Relaxed crystal structures

Mg2Co (Fm-3m), relaxed in r2SCAN:
{"group": "Fm-3m", "cell": {"a": 6.331}, "sites": [["Co", "4a", 0, 0, 0], ["Mg", "8c", 0.25, 0.25, 0.25]]}

Li2Rh (Fm-3m), relaxed in r2SCAN:
{"group": "Fm-3m", "cell": {"a": 5.741}, "sites": [["Rh", "4a", 0, 0, 0], ["Li", "8c", 0.25, 0.25, 0.25]]}

Li2Pd (Fm-3m), relaxed in r2SCAN:
{"group": "Fm-3m", "cell": {"a": 5.95}, "sites": [["Pd", "4a", 0, 0, 0], ["Li", "8c", 0.25, 0.25, 0.25]]}

CoZn2 (I4/mmm), relaxed in r2SCAN:
{"group": "I4/mmm", "cell": {"a": 3.822, "c": 6.183}, "sites": [["Co", "2a", 0, 0, 0], ["Zn", "4d", 0, 0.5, 0.25]]}

CoZn2 (Fm-3m), no spin, relaxed in r2SCAN:
{"group": "Fm-3m", "cell": {"a": 5.569}, "sites": [["Co", "4a", 0, 0, 0], ["Zn", "8c", 0.25, 0.25, 0.25]]}

Li2Co (R-3m), relaxed in r2SCAN:
{"group": "R-3m", "cell": {"a": 2.543, "c": 21.064}, "sites": [["Li", "6c", 0, 0, 0.2292], ["Co", "3a", 0, 0, 0]]}
